Relaxed crystal structures

CoF2 (P-3m1), relaxed in r2SCAN+U:
{"group": "P-3m1", "cell": {"a": 6.131, "c": 4.284}, "sites": [["Co", "3e", 0.5, 0, 0], ["Co", "1b", 0, 0, 0.5], ["F", "2d", "1/3", "2/3", 0.7755], ["F", "6i", 0.1662, 0.8338, 0.2452]]}

CoF2 (C2/m), relaxed in r2SCAN+U:
{"group": "C2/m", "cell": {"a": 5.345, "b": 15.371, "c": 4.318, "beta": 90.11}, "sites": [["Co", "4g", 0, 0.1963, 0], ["Co", "4g", 0, 0.4032, 0], ["Co", "2c", 0, 0, 0.5], ["F", "4i", 0.3321, 0, 0.2453], ["F", "8j", 0.3341, 0.1989, 0.2197], ["F", "8j", 0.3332, 0.4023, 0.2453]]}

Co3F7 (P-1), relaxed in r2SCAN+U:
{"group": "P-1", "cell": {"a": 5.388, "b": 10.73, "c": 5.582, "alpha": 113.65, "beta": 120.88, "gamma": 74.17}, "sites": [["Co", "1a", 0, 0, 0], ["Co", "2i", 0.4164, 0.1559, -0.0005], ["Co", "2i", 0.8253, 0.3104, 0.0074], ["Co", "1h", 0.5, 0.5, 0.5], ["F", "2i", 0.4242, 0.0314, 0.2026], ["F", "2i", 0.8579, 0.1835, 0.2157], ["F", "2i", 0.0217, 0.8682, 0.2004], ["F", "2i", 0.2537, 0.3341, 0.2237], ["F", "2i", 0.5622, 0.7433, 0.2173], ["F", "2i", 0.734, 0.4492, 0.2788], ["F", "2i", 0.2106, 0.6151, 0.2557]]}

Co5F12 (P2/m), relaxed in r2SCAN+U:
{"group": "P2/m", "cell": {"a": 5.235, "b": 9.049, "c": 4.445, "beta": 89.76}, "sites": [["Co", "2j", 0.5, 0.1631, 0], ["Co", "2i", 0, 0.3368, 0], ["Co", "1c", 0, 0, 0.5], ["F", "2m", 0.331, 0, 0.2441], ["F", "4o", 0.2955, 0.3173, 0.2142], ["F", "4o", 0.8394, 0.1662, 0.2426], ["F", "2n", 0.8685, 0.5, 0.2333]]}

Co5F14 (P-1), relaxed in r2SCAN+U:
{"group": "P-1", "cell": {"a": 5.103, "b": 10.662, "c": 5.478, "alpha": 112.7, "beta": 117.75, "gamma": 74.39}, "sites": [["Co", "2i", 0.4377, 0.1434, -0.0033], ["Co", "2i", 0.836, 0.308, 0.0013], ["Co", "1h", 0.5, 0.5, 0.5], ["F", "2i", 0.4789, 0.0375, 0.2338], ["F", "2i", 0.8222, 0.1903, 0.2109], ["F", "2i", 0.9758, 0.858, 0.1924], ["F", "2i", 0.2797, 0.3256, 0.2285], ["F", "2i", 0.5463, 0.7569, 0.2304], ["F", "2i", 0.7402, 0.4562, 0.2607], ["F", "2i", 0.1898, 0.6042, 0.2482]]}

Co5F12 (P-1), relaxed in r2SCAN+U:
{"group": "P-1", "cell": {"a": 7.476, "b": 6.245, "c": 4.714, "alpha": 90.72, "beta": 89.93, "gamma": 101.9}, "sites": [["Co", "2i", 0.1903, 0.1729, 0.9958], ["Co", "2i", 0.1892, 0.665, 0.992], ["Co", "1f", 0.5, 0, 0.5], ["F", "2i", 0.9412, 0.1183, 0.1909], ["F", "2i", 0.9498, 0.6098, 0.2091], ["F", "2i", 0.2935, 0.9433, 0.225], ["F", "2i", 0.2849, 0.4512, 0.1911], ["F", "2i", 0.3841, 0.1839, 0.7057], ["F", "2i", 0.3807, 0.7542, 0.7257]]}
